Relaxed structures: P4/mbm Nb3B2(110) on Fm-3m TiC(100)

3 cells of Nb3B2(110) on 9 of TiC(100), with [1-11] along [011]; the film is strained by +0.7% and −3.2% in the plane and +0.9% along its normal. The learned potential PET-MAD placed the film on the substrate, for up to three pairs of terminations. DFT then relaxed up to 6 Å on each side of the interface, with the rest of the substrate held and the rest of the film rigid, and the same atoms of each slab alone.

The interface (36 B, 54 C, 54 Nb and 54 Ti atoms), relaxed in r2SCAN+rVV10:
198
Lattice="-9.1767 0 0 -3.0589 -9.1767 0 0 0 38.4" pbc="T T F"
C -9.178 -6.118 6.741
C -6.119 -6.118 6.741
C -3.06 -6.118 6.741
C -9.178 -3.059 6.741
C -6.119 -3.059 6.741
C -3.06 -3.059 6.741
C -6.119 0 6.741
C -3.06 0 6.741
C -0.001 0 6.741
Ti -10.708 -7.647 6.842
Ti -7.649 -7.647 6.842
Ti -4.59 -7.647 6.842
Ti -7.649 -4.588 6.842
Ti -4.59 -4.588 6.842
Ti -1.531 -4.588 6.842
Ti -7.649 -1.529 6.842
Ti -4.59 -1.529 6.842
Ti -1.531 -1.529 6.842
Ti -9.178 -9.175 8.931
Ti -6.119 -9.175 8.931
Ti -3.06 -9.175 8.931
C -10.708 -7.648 8.914
C -7.649 -7.648 8.914
C -4.59 -7.648 8.914
Ti -9.178 -6.116 8.931
Ti -6.119 -6.116 8.931
Ti -3.06 -6.116 8.931
C -7.649 -4.589 8.914
C -4.59 -4.589 8.914
C -1.531 -4.589 8.914
Ti -9.178 -3.057 8.931
Ti -6.119 -3.057 8.931
Ti -3.06 -3.057 8.931
C -7.649 -1.53 8.914
C -4.59 -1.53 8.914
C -1.531 -1.53 8.914
Ti -10.707 -7.645 11.075
Ti -7.648 -7.645 11.075
Ti -4.589 -7.645 11.075
C -9.177 -6.119 11.068
C -6.118 -6.119 11.068
C -3.059 -6.119 11.068
Ti -7.648 -4.586 11.075
Ti -4.589 -4.586 11.075
Ti -1.53 -4.586 11.075
C -9.177 -3.06 11.068
C -6.118 -3.06 11.068
C -3.059 -3.06 11.068
Ti -7.648 -1.527 11.075
Ti -4.589 -1.527 11.075
Ti -1.53 -1.527 11.075
C -6.118 -0.001 11.068
C -3.059 -0.001 11.068
C 0 -0.001 11.068
Ti -9.173 -9.175 13.216
Ti -9.183 -6.118 13.216
Ti -6.124 -6.106 13.212
Ti -3.055 -6.102 13.218
C -7.645 -4.594 13.222
C -1.541 -4.592 13.248
Ti -9.188 -3.059 13.219
Ti -6.108 -3.058 13.219
Ti -3.06 -3.058 13.238
C -7.652 -1.522 13.221
C -4.578 -1.524 13.248
Ti -9.173 -0.01 13.212
Ti -3.065 -0.014 13.218
C -10.713 -7.645 13.251
C -7.643 -7.647 13.251
C -4.589 -7.646 13.255
C -4.584 -4.586 13.252
C -1.536 -1.53 13.252
Ti -4.589 -7.646 15.273
Ti -7.643 -4.592 15.328
Ti -7.653 -1.525 15.327
C -9.164 -9.162 15.368
C -3.083 -9.166 15.428
Ti -10.742 -7.646 15.359
Ti -7.614 -7.647 15.36
C -9.192 -6.131 15.369
C -6.096 -6.127 15.428
Ti -4.577 -4.589 15.397
Ti -1.566 -4.596 15.387
C -9.191 -3.071 15.359
C -6.106 -3.046 15.36
Ti -4.554 -1.52 15.387
Ti -1.543 -1.528 15.397
C -6.087 -9.15 15.48
C -3.092 -6.143 15.48
C -3.06 -3.058 15.475
Ti -9.167 -6.114 17.365
Ti -9.17 -3.098 17.366
Ti -6.127 -3.018 17.367
Ti -6.13 -0.003 17.364
Ti -6.125 -6.012 17.513
C -7.662 -4.588 17.479
C -7.636 -1.528 17.478
Ti -9.172 -0.104 17.511
Ti -6.087 -9.165 17.617
Ti -3.091 -6.129 17.617
C -1.561 -4.663 17.649
Ti -3.061 -3.058 17.632
C -4.56 -1.452 17.648
C -4.654 -4.528 17.716
C -1.466 -1.589 17.714
C -10.706 -7.67 17.814
C -7.652 -7.624 17.816
C -4.592 -7.646 18.738
Nb -7.992 -4.571 19.612
Nb -7.312 -1.544 19.612
Nb -9.182 -7.646 19.658
Nb -10.66 -5.175 19.836
Nb -4.643 -0.94 19.834
Nb -11.732 -8.286 19.949
Nb -6.631 -7.005 19.948
Nb -5.403 -3.919 19.897
Nb -9.905 -2.192 19.892
Nb -5.103 -9.11 20.687
Nb -4.083 -6.18 20.684
Nb -3.064 -3.057 20.882
B -8.653 -6.115 21.346
B -6.651 0 21.346
B -7.651 -3.058 21.378
Nb -7.717 -8.192 22.248
B -3.727 -7.965 22.229
B -5.459 -7.325 22.229
Nb -10.646 -7.098 22.248
B -2.703 -4.943 22.229
B -4.446 -4.301 22.248
B -1.682 -1.813 22.247
B -3.424 -1.171 22.23
Nb -6.689 -5.138 22.264
Nb -9.621 -4.039 22.261
Nb -5.683 -2.075 22.261
Nb -8.615 -0.977 22.264
B -9.698 -9.174 23.182
B -8.665 -6.117 23.182
B -7.652 -3.057 23.192
Nb -5.109 -9.17 23.832
Nb -4.077 -6.121 23.831
Nb -3.064 -3.057 23.857
Nb -11.736 -8.409 24.453
Nb -6.627 -6.882 24.453
Nb -10.714 -5.351 24.451
Nb -5.605 -3.826 24.459
Nb -9.699 -2.288 24.459
Nb -4.59 -0.763 24.452
Nb -9.182 -7.645 25.09
Nb -8.162 -4.587 25.09
Nb -7.142 -1.528 25.09
B -4.592 -7.645 25.736
B -3.573 -4.586 25.736
B -2.553 -1.527 25.736
B -10.551 -8.853 26.67
Nb -6.563 -8.635 26.67
Nb -2.623 -6.656 26.669
B -7.812 -6.434 26.67
B -9.531 -5.794 26.67
Nb -5.544 -5.577 26.67
Nb -1.603 -3.598 26.669
B -6.792 -3.375 26.67
B -8.511 -2.735 26.67
Nb -4.524 -2.518 26.67
Nb -0.584 -0.539 26.669
B -5.772 -0.317 26.67
B -4.592 -7.644 27.585
B -3.572 -4.585 27.585
B -2.553 -1.527 27.585
Nb -9.182 -7.644 28.255
Nb -8.163 -4.585 28.255
Nb -7.143 -1.526 28.255
Nb -11.716 -8.42 28.891
Nb -6.646 -6.868 28.89
Nb -10.697 -5.361 28.891
Nb -5.626 -3.809 28.89
Nb -9.677 -2.302 28.891
Nb -4.606 -0.75 28.89
Nb -5.103 -9.175 29.507
Nb -4.083 -6.116 29.507
Nb -3.063 -3.057 29.507
B -9.691 -9.174 30.057
B -8.671 -6.115 30.057
B -7.652 -3.056 30.057
B -3.765 -7.936 30.921
B -5.418 -7.352 30.92
B -2.746 -4.877 30.921
B -4.398 -4.293 30.92
B -1.726 -1.818 30.921
B -3.378 -1.234 30.92
Nb -7.748 -8.152 31.136
Nb -10.61 -7.138 31.139
Nb -6.729 -5.093 31.136
Nb -9.591 -4.079 31.139
Nb -5.709 -2.034 31.136
Nb -8.571 -1.02 31.139
B -9.688 -9.174 31.761
B -8.668 -6.115 31.761
B -7.648 -3.056 31.761

The strained slab of P4/mbm Nb3B2(110) alone (36 B and 54 Nb atoms), relaxed in r2SCAN+rVV10:
90
Lattice="-9.1767 0 0 -3.0589 -9.1767 0 0 0 25.6" pbc="T T F"
Nb -9.184 -7.645 6.696
Nb -8.164 -4.586 6.697
Nb -7.144 -1.527 6.696
Nb -11.7 -8.441 7.085
Nb -6.667 -6.848 7.085
Nb -10.68 -5.383 7.085
Nb -5.648 -3.789 7.085
Nb -9.661 -2.324 7.085
Nb -4.628 -0.73 7.085
Nb -5.105 -9.174 7.888
Nb -4.085 -6.115 7.888
Nb -3.066 -3.056 7.888
B -9.694 -9.174 8.437
B -8.674 -6.115 8.437
B -7.654 -3.056 8.437
B -3.718 -7.969 9.337
B -5.473 -7.32 9.337
B -2.698 -4.91 9.337
B -4.454 -4.261 9.337
B -1.678 -1.851 9.337
B -3.434 -1.203 9.337
Nb -7.725 -8.177 9.362
Nb -10.642 -7.112 9.362
Nb -6.706 -5.118 9.362
Nb -9.623 -4.053 9.362
Nb -5.686 -2.059 9.362
Nb -8.603 -0.995 9.362
B -9.694 -9.174 10.307
B -8.674 -6.115 10.307
B -7.654 -3.056 10.307
Nb -5.105 -9.174 10.947
Nb -4.086 -6.115 10.947
Nb -3.066 -3.056 10.947
Nb -11.74 -8.407 11.567
Nb -6.628 -6.882 11.567
Nb -10.72 -5.348 11.567
Nb -5.608 -3.823 11.567
Nb -9.701 -2.29 11.567
Nb -4.588 -0.764 11.567
Nb -9.184 -7.645 12.2
Nb -8.164 -4.586 12.2
Nb -7.145 -1.527 12.2
B -4.595 -7.644 12.847
B -3.575 -4.585 12.847
B -2.556 -1.527 12.847
B -10.553 -8.852 13.78
Nb -6.566 -8.635 13.78
Nb -2.626 -6.656 13.779
B -7.814 -6.434 13.781
B -9.533 -5.794 13.78
Nb -5.546 -5.576 13.78
Nb -1.606 -3.597 13.779
B -6.794 -3.375 13.781
B -8.514 -2.735 13.78
Nb -4.527 -2.517 13.78
Nb -0.586 -0.538 13.779
B -5.775 -0.316 13.781
B -4.594 -7.644 14.695
B -3.575 -4.585 14.695
B -2.555 -1.526 14.695
Nb -9.185 -7.644 15.366
Nb -8.165 -4.585 15.366
Nb -7.146 -1.526 15.366
Nb -11.719 -8.419 16.002
Nb -6.648 -6.867 16.001
Nb -10.699 -5.36 16.002
Nb -5.628 -3.808 16.001
Nb -9.679 -2.301 16.002
Nb -4.609 -0.749 16.001
Nb -5.105 -9.174 16.618
Nb -4.085 -6.115 16.618
Nb -3.066 -3.056 16.618
B -9.693 -9.173 17.168
B -8.674 -6.114 17.168
B -7.654 -3.055 17.168
B -3.768 -7.935 18.031
B -5.42 -7.351 18.031
B -2.748 -4.877 18.031
B -4.401 -4.293 18.031
B -1.728 -1.818 18.031
B -3.381 -1.234 18.031
Nb -7.751 -8.152 18.247
Nb -10.613 -7.137 18.249
Nb -6.731 -5.093 18.247
Nb -9.593 -4.078 18.249
Nb -5.712 -2.034 18.247
Nb -8.573 -1.019 18.249
B -9.69 -9.173 18.872
B -8.67 -6.114 18.872
B -7.651 -3.055 18.872

The interface (36 B, 54 C, 54 Nb and 54 Ti atoms), relaxed in r2SCAN+rVV10:
198
Lattice="-9.1767 0 0 -3.0589 -9.1767 0 0 0 38.4" pbc="T T F"
C -9.178 -6.118 6.971
C -6.119 -6.118 6.971
C -3.06 -6.118 6.971
C -9.178 -3.059 6.971
C -6.119 -3.059 6.971
C -3.06 -3.059 6.971
C -6.119 0 6.971
C -3.06 0 6.971
C -0.001 0 6.971
Ti -10.708 -7.647 7.072
Ti -7.649 -7.647 7.072
Ti -4.59 -7.647 7.072
Ti -7.649 -4.588 7.072
Ti -4.59 -4.588 7.072
Ti -1.531 -4.588 7.072
Ti -7.649 -1.529 7.072
Ti -4.59 -1.529 7.072
Ti -1.531 -1.529 7.072
C -10.708 -7.648 9.145
C -7.649 -7.648 9.145
C -4.59 -7.648 9.145
C -7.649 -4.589 9.145
C -4.59 -4.589 9.145
C -1.531 -4.589 9.145
C -7.649 -1.53 9.145
C -4.59 -1.53 9.145
C -1.531 -1.53 9.145
Ti -9.178 -9.175 9.161
Ti -6.119 -9.175 9.161
Ti -3.06 -9.175 9.161
Ti -9.178 -6.116 9.161
Ti -6.119 -6.116 9.161
Ti -3.06 -6.116 9.161
Ti -9.178 -3.057 9.161
Ti -6.119 -3.057 9.161
Ti -3.06 -3.057 9.161
Ti -10.707 -7.645 11.306
Ti -7.648 -7.645 11.306
Ti -4.589 -7.645 11.306
C -9.177 -6.119 11.298
C -6.118 -6.119 11.298
C -3.059 -6.119 11.298
Ti -7.648 -4.586 11.306
Ti -4.589 -4.586 11.306
Ti -1.53 -4.586 11.306
C -9.177 -3.06 11.298
C -6.118 -3.06 11.298
C -3.059 -3.06 11.298
Ti -7.648 -1.527 11.306
Ti -4.589 -1.527 11.306
Ti -1.53 -1.527 11.306
C -6.118 -0.001 11.298
C -3.059 -0.001 11.298
C 0 -0.001 11.298
Ti -12.228 -9.163 13.428
Ti -6.125 -9.159 13.443
Ti -9.17 -3.074 13.438
Ti -3.068 -3.068 13.428
Ti -9.176 -9.16 13.454
C -10.7 -7.652 13.466
C -7.65 -7.647 13.49
C -4.593 -7.642 13.462
Ti -9.17 -6.118 13.472
Ti -6.124 -6.113 13.47
Ti -3.061 -6.117 13.456
C -10.703 -4.585 13.481
C -7.65 -4.587 13.485
C -4.596 -4.58 13.464
Ti -6.12 -3.072 13.456
C -7.64 -1.53 13.483
C -4.595 -1.525 13.484
C -1.529 -1.527 13.466
Ti -7.614 -1.544 15.538
Ti -4.624 -1.512 15.542
Ti -1.528 -1.528 15.501
Ti -7.653 -7.657 15.644
Ti -10.678 -7.645 15.619
Ti -4.593 -7.63 15.59
C -6.131 -6.097 15.646
C -3.051 -6.104 15.595
Ti -7.633 -4.589 15.648
Ti -4.615 -4.574 15.61
Ti -1.539 -4.586 15.582
C -9.169 -3.048 15.647
C -3.062 -3.031 15.575
C -9.174 -0.033 15.574
C -9.176 -6.125 15.668
C -6.123 -3.027 15.709
C -6.111 -0.032 15.711
C -3.065 -0.014 15.651
Ti -12.19 -9.175 17.561
Ti -3.171 -3.023 17.568
Ti -6.079 -9.073 17.705
C -4.63 -7.594 17.716
Ti -3.069 -6.147 17.674
Ti -9.156 -3.156 17.672
C -10.724 -7.73 17.753
Ti -9.15 -6.197 17.766
Ti -6.103 -6.066 17.756
C -4.56 -4.517 17.78
Ti -9.145 -9.16 17.927
C -7.623 -7.661 17.905
C -7.661 -4.609 17.903
C -1.549 -4.463 17.996
Ti -6.14 -3.098 17.964
C -4.514 -1.562 18.344
C -1.464 -1.535 18.315
C -7.68 -1.465 18.407
B -1.795 -3.255 19.209
B -1.148 -0.291 19.337
B -7.432 -7.808 19.526
B -7.713 -4.592 19.525
B -3.017 -6.294 19.727
B -5.21 -1.873 19.826
B -6.921 -1.42 19.851
Nb -11.244 -8.28 19.962
Nb -4.919 -7.362 20.015
Nb -3.965 -4.328 19.979
B -9.048 -7.407 20.114
Nb -10.289 -5.285 20.141
B -6.142 -5.185 20.132
Nb -9.154 -2.105 20.108
Nb -2.983 -1.3 20.073
B -1.964 -3.252 21.009
B -1.018 -0.157 21.071
B -3.019 -6.305 21.315
Nb -7.604 -6.289 21.524
Nb -6.57 -3.257 21.468
Nb -5.575 -0.145 21.5
Nb -6.113 -8.588 22.23
Nb -9.099 -3.988 22.236
Nb -4.062 -2.498 22.213
Nb -8.083 -0.918 22.234
Nb -10.139 -7.07 22.288
Nb -5.067 -5.532 22.276
Nb -3.544 -7.848 22.935
Nb -2.489 -4.751 22.929
Nb -1.493 -1.709 22.888
B -8.105 -7.826 23.499
B -7.096 -4.756 23.489
B -6.071 -1.705 23.47
Nb -10.08 -8.821 24.444
Nb -5.126 -3.765 24.441
Nb -8.031 -2.702 24.432
Nb -4.123 -0.709 24.43
B -4.918 -9.045 24.464
Nb -6.156 -6.831 24.451
B -11.326 -6.612 24.473
B -3.881 -5.972 24.473
Nb -9.05 -5.752 24.452
B -10.295 -3.546 24.463
B -2.866 -2.901 24.457
B -9.29 -0.514 24.459
B -8.112 -7.824 25.387
B -7.092 -4.765 25.387
B -6.072 -1.706 25.387
Nb -3.526 -7.823 26.034
Nb -2.506 -4.764 26.034
Nb -1.486 -1.705 26.034
Nb -6.077 -8.587 26.652
Nb -10.15 -7.059 26.651
Nb -5.057 -5.528 26.652
Nb -9.13 -4 26.651
Nb -4.038 -2.469 26.652
Nb -8.11 -0.941 26.651
Nb -7.603 -6.294 27.272
Nb -6.584 -3.235 27.272
Nb -5.564 -0.177 27.272
B -3.015 -6.295 27.907
B -1.995 -3.236 27.907
B -0.975 -0.177 27.907
Nb -11.243 -8.359 28.829
Nb -4.981 -7.289 28.83
Nb -10.223 -5.3 28.829
Nb -3.961 -4.23 28.83
Nb -9.203 -2.241 28.829
Nb -2.942 -1.171 28.83
B -7.238 -8.145 28.876
B -8.988 -7.503 28.877
B -6.218 -5.086 28.876
B -7.968 -4.444 28.877
B -5.199 -2.027 28.876
B -6.949 -1.385 28.877
B -3.014 -6.295 29.767
B -1.994 -3.236 29.767
B -0.975 -0.177 29.767
Nb -7.603 -6.294 30.324
Nb -6.583 -3.235 30.324
Nb -5.564 -0.176 30.324
Nb -6.052 -8.616 31.147
Nb -10.166 -7.034 31.146
Nb -5.032 -5.557 31.147
Nb -9.146 -3.975 31.146
Nb -4.012 -2.498 31.147
Nb -8.126 -0.917 31.146
Nb -3.522 -7.823 31.506
Nb -2.503 -4.764 31.506
Nb -1.483 -1.705 31.506

The strained slab of P4/mbm Nb3B2(110) alone (36 B and 54 Nb atoms), relaxed in r2SCAN+rVV10:
90
Lattice="-9.1767 0 0 -3.0589 -9.1767 0 0 0 25.6" pbc="T T F"
B -3.01 -6.268 6.686
B -1.991 -3.209 6.686
B -0.971 -0.15 6.686
Nb -11.266 -8.305 7.361
Nb -4.951 -7.289 7.361
Nb -10.247 -5.245 7.361
Nb -3.931 -4.23 7.361
Nb -9.227 -2.187 7.361
Nb -2.912 -1.171 7.361
B -7.267 -8.096 7.557
B -8.95 -7.497 7.557
B -6.247 -5.037 7.557
B -7.931 -4.439 7.557
B -5.228 -1.978 7.557
B -6.911 -1.38 7.557
B -3.01 -6.268 8.434
B -1.991 -3.209 8.434
B -0.971 -0.15 8.434
Nb -7.599 -6.267 8.925
Nb -6.579 -3.209 8.925
Nb -5.559 -0.15 8.925
Nb -6.061 -8.569 9.605
Nb -10.157 -7.025 9.606
Nb -5.041 -5.51 9.605
Nb -9.137 -3.966 9.606
Nb -4.021 -2.451 9.605
Nb -8.117 -0.907 9.606
Nb -3.52 -7.797 10.229
Nb -2.501 -4.738 10.229
Nb -1.481 -1.679 10.229
B -8.109 -7.797 10.898
B -7.089 -4.738 10.898
B -6.069 -1.679 10.898
B -4.895 -9.007 11.817
Nb -10.077 -8.786 11.809
Nb -6.14 -6.808 11.809
B -11.323 -6.587 11.817
B -3.875 -5.948 11.817
Nb -9.058 -5.727 11.809
Nb -5.12 -3.749 11.809
B -10.304 -3.528 11.817
B -2.855 -2.889 11.817
Nb -8.038 -2.668 11.809
Nb -4.1 -0.69 11.809
B -9.284 -0.469 11.817
B -8.107 -7.797 12.749
B -7.088 -4.739 12.749
B -6.068 -1.68 12.749
Nb -3.522 -7.797 13.397
Nb -2.502 -4.738 13.397
Nb -1.482 -1.679 13.397
Nb -6.073 -8.561 14.014
Nb -10.145 -7.033 14.013
Nb -5.053 -5.502 14.014
Nb -9.126 -3.974 14.013
Nb -4.033 -2.443 14.014
Nb -8.106 -0.915 14.013
Nb -7.599 -6.268 14.634
Nb -6.579 -3.209 14.634
Nb -5.56 -0.15 14.634
B -3.01 -6.268 15.27
B -1.991 -3.209 15.27
B -0.971 -0.151 15.27
Nb -11.238 -8.332 16.191
B -7.234 -8.118 16.238
B -8.983 -7.477 16.24
Nb -4.977 -7.263 16.192
Nb -10.219 -5.274 16.191
B -6.214 -5.06 16.238
B -7.964 -4.418 16.24
Nb -3.957 -4.204 16.192
Nb -9.199 -2.215 16.191
B -5.194 -2.001 16.238
B -6.944 -1.359 16.24
Nb -2.937 -1.145 16.192
B -3.009 -6.269 17.129
B -1.99 -3.21 17.129
B -0.97 -0.151 17.129
Nb -7.599 -6.268 17.686
Nb -6.579 -3.209 17.686
Nb -5.559 -0.15 17.686
Nb -6.047 -8.59 18.51
Nb -10.161 -7.008 18.508
Nb -5.028 -5.531 18.51
Nb -9.142 -3.949 18.508
Nb -4.008 -2.472 18.51
Nb -8.122 -0.89 18.508
Nb -3.518 -7.797 18.869
Nb -2.498 -4.738 18.869
Nb -1.479 -1.679 18.869

The interface (36 B, 54 C, 54 Nb and 54 Ti atoms), relaxed in r2SCAN+rVV10:
198
Lattice="-9.1767 0 0 -3.0589 -9.1767 0 0 0 40.32" pbc="T T F"
C -9.178 -6.118 7.318
C -6.119 -6.118 7.318
C -3.06 -6.118 7.318
C -9.178 -3.059 7.318
C -6.119 -3.059 7.318
C -3.06 -3.059 7.318
C -6.119 0 7.318
C -3.06 0 7.318
C -0.001 0 7.318
Ti -10.708 -7.647 7.419
Ti -7.649 -7.647 7.419
Ti -4.59 -7.647 7.419
Ti -7.649 -4.588 7.419
Ti -4.59 -4.588 7.419
Ti -1.531 -4.588 7.419
Ti -7.649 -1.529 7.419
Ti -4.59 -1.529 7.419
Ti -1.531 -1.529 7.419
Ti -9.178 -9.175 9.508
Ti -6.119 -9.175 9.508
Ti -3.06 -9.175 9.508
C -10.708 -7.648 9.491
C -7.649 -7.648 9.491
C -4.59 -7.648 9.491
Ti -9.178 -6.116 9.508
Ti -6.119 -6.116 9.508
Ti -3.06 -6.116 9.508
C -7.649 -4.589 9.491
C -4.59 -4.589 9.491
C -1.531 -4.589 9.491
Ti -9.178 -3.057 9.508
Ti -6.119 -3.057 9.508
Ti -3.06 -3.057 9.508
C -7.649 -1.53 9.491
C -4.59 -1.53 9.491
C -1.531 -1.53 9.491
C -9.177 -6.119 11.645
C -6.118 -6.119 11.645
C -3.059 -6.119 11.645
C -9.177 -3.06 11.645
C -6.118 -3.06 11.645
C -3.059 -3.06 11.645
C -6.118 -0.001 11.645
C -3.059 -0.001 11.645
C 0 -0.001 11.645
Ti -10.707 -7.645 11.652
Ti -7.648 -7.645 11.652
Ti -4.589 -7.645 11.652
Ti -7.648 -4.586 11.652
Ti -4.589 -4.586 11.652
Ti -1.53 -4.586 11.652
Ti -7.648 -1.527 11.652
Ti -4.589 -1.527 11.652
Ti -1.53 -1.527 11.652
Ti -9.181 -9.174 13.793
C -10.712 -7.639 13.831
C -7.654 -7.644 13.795
C -4.584 -7.643 13.818
Ti -9.19 -6.122 13.785
Ti -6.109 -6.12 13.775
Ti -3.06 -6.109 13.803
C -7.657 -4.583 13.825
C -4.583 -4.583 13.818
C -1.534 -4.582 13.833
Ti -3.061 -3.058 13.807
Ti -9.191 -3.045 13.797
Ti -6.114 -3.04 13.784
C -7.652 -1.524 13.826
C -4.592 -1.528 13.811
C -1.526 -1.53 13.827
Ti -3.058 -0.001 13.801
Ti 0 0 13.804
Ti -7.667 -4.578 15.845
Ti -4.559 -7.657 15.921
Ti -10.723 -7.637 15.935
Ti -7.657 -7.643 15.905
C -6.121 -6.097 15.911
Ti -4.583 -4.57 15.939
Ti -7.677 -1.517 15.947
Ti -4.578 -1.513 15.928
C -12.229 -9.167 16.023
C -9.201 -9.157 15.97
C -9.19 -6.097 15.989
C -3.051 -6.108 16.045
Ti -1.537 -4.582 15.96
C -9.176 -3.062 16.03
C -6.137 -3.052 15.952
C -3.055 -3.059 16.027
Ti -1.53 -1.531 15.955
C -3.05 -0.004 15.967
Ti -6.057 -6.17 17.89
Ti -9.193 -9.104 18.008
C -7.616 -7.632 18.046
Ti -6.116 -2.967 17.954
Ti -3.015 -0.001 18.02
Ti -3.1 -9.155 18.129
C -4.598 -7.646 18.136
Ti -9.251 -6.114 18.054
Ti -9.247 -3.026 18.13
Ti -3.053 -3.037 18.123
C -4.598 -1.509 18.117
Ti -3.087 -6.105 18.157
C -4.644 -4.587 18.229
C -1.52 -1.525 18.187
C -10.693 -4.567 18.316
C -7.667 -1.554 18.347
C -10.71 -7.639 18.398
C -7.616 -4.823 18.832
Nb -7.392 -7.175 20.061
Nb -5.856 -4.449 20.084
Nb -5.152 -1.329 20.157
Nb -10.034 -7.896 20.637
Nb -7.785 -1.855 20.616
Nb -8.912 -4.905 20.717
B -5.414 -7.957 21.518
B -3.339 -1.859 21.525
B -4.311 -4.936 21.65
Nb -1.372 -0.845 22.124
Nb -3.438 -6.981 22.194
B -8.601 -6.746 22.197
B -10.287 -6.154 22.23
Nb -2.385 -3.904 22.188
B -7.537 -3.716 22.155
B -9.239 -3.068 22.172
B -6.532 -0.626 22.155
B -8.223 -0.052 22.184
Nb -7.33 -8.971 22.269
Nb -6.298 -5.92 22.321
Nb -5.273 -2.877 22.344
B -5.332 -8.004 23.267
B -4.291 -4.947 23.333
B -3.265 -1.878 23.259
Nb -9.94 -7.991 23.799
Nb -8.914 -4.921 23.817
Nb -7.886 -1.872 23.793
Nb -3.29 -8.767 24.398
Nb -2.257 -5.705 24.419
Nb -1.24 -2.633 24.398
Nb -7.393 -7.229 24.459
Nb -6.371 -4.162 24.473
Nb -5.343 -1.105 24.455
Nb -4.812 -6.475 25.108
Nb -3.783 -3.403 25.108
Nb -2.768 -0.351 25.087
B -9.417 -6.46 25.721
B -8.401 -3.397 25.722
B -7.38 -0.343 25.714
Nb -8.453 -8.536 26.654
B -4.465 -8.314 26.655
B -6.184 -7.674 26.655
Nb -11.374 -7.456 26.655
Nb -7.434 -5.477 26.654
B -3.446 -5.255 26.655
B -5.165 -4.615 26.655
Nb -10.354 -4.397 26.655
Nb -6.414 -2.418 26.654
B -2.426 -2.196 26.655
B -4.145 -1.556 26.655
Nb -9.335 -1.338 26.655
B -9.402 -6.466 27.589
B -8.383 -3.407 27.589
B -7.363 -0.348 27.589
Nb -4.805 -6.466 28.216
Nb -3.785 -3.407 28.216
Nb -2.765 -0.348 28.216
Nb -7.368 -7.228 28.824
Nb -6.348 -4.169 28.824
Nb -5.328 -1.11 28.824
Nb -3.287 -8.754 28.9
Nb -2.267 -5.695 28.9
Nb -1.248 -2.636 28.9
Nb -9.907 -8.001 29.47
Nb -8.888 -4.942 29.47
Nb -7.868 -1.883 29.47
B -5.301 -7.994 30.06
B -4.282 -4.935 30.06
B -3.262 -1.876 30.06
Nb -7.312 -8.973 30.983
B -10.254 -6.172 31.044
Nb -6.292 -5.914 30.983
B -9.235 -3.113 31.044
Nb -5.272 -2.855 30.983
B -8.215 -0.054 31.044
Nb -3.431 -6.952 31.136
B -8.536 -6.793 31.055
Nb -2.411 -3.893 31.136
B -7.516 -3.734 31.055
Nb -1.392 -0.834 31.136
B -6.496 -0.675 31.055
B -5.397 -7.952 31.798
B -4.378 -4.893 31.798
B -3.358 -1.834 31.798
Nb -9.865 -8.027 32.49
Nb -8.845 -4.968 32.49
Nb -7.826 -1.909 32.49
Nb -7.336 -7.24 33.129
Nb -6.316 -4.181 33.129
Nb -5.297 -1.122 33.129

The strained slab of P4/mbm Nb3B2(110) alone (36 B and 54 Nb atoms), relaxed in r2SCAN+rVV10:
90
Lattice="-9.1767 0 0 -3.0589 -9.1767 0 0 0 26.88" pbc="T T F"
Nb -7.424 -7.184 6.895
Nb -6.402 -4.126 6.896
Nb -5.382 -1.068 6.896
Nb -9.87 -8.006 7.565
Nb -8.851 -4.948 7.564
Nb -7.832 -1.888 7.565
B -5.421 -7.907 8.287
B -4.401 -4.848 8.287
B -3.382 -1.788 8.287
Nb -3.459 -6.904 8.958
B -8.56 -6.763 9.011
B -10.286 -6.131 8.996
Nb -2.44 -3.845 8.958
B -7.541 -3.704 9.011
B -9.266 -3.072 8.996
Nb -1.42 -0.787 8.959
B -6.521 -0.645 9.011
B -8.246 -0.013 8.996
Nb -7.337 -8.936 9.065
Nb -6.317 -5.878 9.064
Nb -5.298 -2.818 9.065
B -5.345 -7.949 10.042
B -4.325 -4.89 10.042
B -3.305 -1.831 10.042
Nb -9.949 -7.961 10.605
Nb -8.929 -4.902 10.605
Nb -7.909 -1.843 10.605
Nb -3.307 -8.72 11.19
Nb -2.287 -5.661 11.19
Nb -1.268 -2.602 11.19
Nb -7.404 -7.188 11.251
Nb -6.384 -4.13 11.251
Nb -5.365 -1.071 11.251
Nb -4.826 -6.429 11.873
Nb -3.807 -3.37 11.873
Nb -2.787 -0.311 11.873
B -9.44 -6.424 12.51
B -8.421 -3.365 12.51
B -7.401 -0.306 12.51
Nb -8.474 -8.501 13.439
B -4.486 -8.279 13.44
B -6.205 -7.639 13.44
Nb -11.395 -7.421 13.44
Nb -7.454 -5.442 13.439
B -3.466 -5.22 13.44
B -5.186 -4.58 13.44
Nb -10.375 -4.362 13.44
Nb -6.435 -2.383 13.439
B -2.446 -2.161 13.44
B -4.166 -1.521 13.44
Nb -9.355 -1.304 13.44
B -9.423 -6.431 14.373
B -8.403 -3.372 14.373
B -7.384 -0.313 14.373
Nb -4.825 -6.432 15.001
Nb -3.806 -3.373 15.001
Nb -2.786 -0.314 15.001
Nb -7.388 -7.193 15.609
Nb -6.369 -4.135 15.609
Nb -5.349 -1.076 15.609
Nb -3.308 -8.719 15.684
Nb -2.288 -5.66 15.684
Nb -1.268 -2.601 15.684
Nb -9.928 -7.966 16.255
Nb -8.908 -4.907 16.255
Nb -7.889 -1.848 16.255
B -5.322 -7.96 16.845
B -4.302 -4.901 16.845
B -3.283 -1.842 16.845
Nb -7.332 -8.938 17.767
B -8.556 -6.758 17.839
B -10.275 -6.137 17.829
Nb -6.313 -5.88 17.767
B -7.537 -3.699 17.839
B -9.255 -3.078 17.829
Nb -5.293 -2.821 17.767
B -6.517 -0.64 17.839
B -8.236 -0.019 17.829
Nb -3.451 -6.918 17.921
Nb -2.432 -3.859 17.921
Nb -1.412 -0.8 17.921
B -5.418 -7.917 18.583
B -4.398 -4.858 18.583
B -3.379 -1.799 18.583
Nb -9.886 -7.993 19.275
Nb -8.866 -4.934 19.275
Nb -7.846 -1.875 19.275
Nb -7.356 -7.206 19.914
Nb -6.337 -4.147 19.914
Nb -5.317 -1.088 19.914
